Relaxed structures: AlAs0.9375Sb0.0625/In0.4375Ga0.5625P on GaAs(001)

Each layer is strained to the substrate's lattice, and an alloy is one quasirandom cell.

A superlattice of the two layers (Al24As23Ga14In10P24Sb), relaxed in r2SCAN:
96
Lattice="7.9917 0 0 0 7.9917 0 0 0 34.0583" pbc="T T T"
Al 7.973 4.012 0.72
Al 7.973 7.974 0.727
Al 4.011 4.012 0.771
Al 4.011 7.973 0.773
As 1.986 4 2.149
As 6.003 4.019 2.185
As 1.987 7.986 2.151
As 6.002 7.967 2.188
Al 2.002 1.998 3.568
Al 5.989 1.998 3.575
Al 1.991 5.992 3.588
Al 5.998 5.992 3.628
As 0.002 1.997 4.974
As 3.993 1.997 5.012
As 0.009 5.993 5.036
As 3.985 5.992 5.032
Al 0.003 0.027 6.42
Al 0.003 3.966 6.419
Al 3.993 0.003 6.455
Al 3.993 3.991 6.455
As 1.976 0.025 7.864
As 6.016 0.023 7.859
As 1.976 3.97 7.863
As 6.016 3.971 7.858
Al 1.893 5.992 9.242
Al 6.1 5.992 9.241
Al 1.987 1.998 9.332
Al 6.007 1.998 9.33
As 3.996 1.998 10.743
As 0.002 1.999 10.78
As 0.001 5.991 10.788
Sb 3.996 5.992 10.754
Al 0.004 0.008 12.223
Al 0.004 3.986 12.229
Al 3.995 0.103 12.269
Al 3.995 3.891 12.273
As 2.001 0.022 13.676
As 5.994 0.03 13.664
As 2.003 3.972 13.684
As 5.993 3.965 13.672
Al 2.015 1.993 15.134
Al 5.98 1.993 15.132
Al 2.043 5.997 15.083
Al 5.957 5.997 15.051
As 7.98 5.996 16.381
As 0.001 1.994 16.474
As 3.998 1.987 16.608
As 4.019 6.004 16.562
Ga 4.011 4.015 18.017
In 7.969 4.029 18.053
Ga 4.012 7.971 18.059
In 7.971 7.957 18.061
P 2.111 4.089 19.41
P 2.094 7.899 19.449
P 5.894 0.001 19.522
P 5.872 3.999 19.483
Ga 5.933 2.019 20.836
Ga 2.056 5.976 20.821
Ga 5.938 5.978 20.822
In 2.045 2.016 20.862
P 7.989 5.908 22.073
P 7.871 2.097 22.191
P 4.001 5.993 22.214
P 4.109 1.997 22.329
Ga 7.947 4.04 23.55
Ga 4.026 4.031 23.576
Ga 4.037 7.955 23.584
In 7.955 7.961 23.575
P 2.001 3.999 24.825
P 2.11 0.004 24.92
P 5.975 4.106 24.947
P 5.883 7.889 25.041
In 2.069 2.027 26.42
In 5.938 2.025 26.425
In 2.059 5.971 26.415
Ga 5.937 5.975 26.416
P 7.885 5.99 27.726
P 0.009 2.001 27.852
P 4.109 5.97 27.946
P 4.004 2.015 28.071
In 7.954 4.038 29.313
In 7.955 7.949 29.303
Ga 4.039 7.951 29.325
Ga 4.038 4.031 29.358
P 2.088 4.112 30.692
P 2.094 7.871 30.675
P 5.908 3.998 30.816
P 5.903 7.987 30.8
In 2.028 1.992 32.078
Ga 5.951 1.994 32.129
Ga 2.041 5.995 32.109
Ga 5.956 5.996 32.131
P 0.004 5.996 33.421
P 7.9 1.993 33.494
P 3.994 5.994 33.495
P 4.078 1.995 33.57
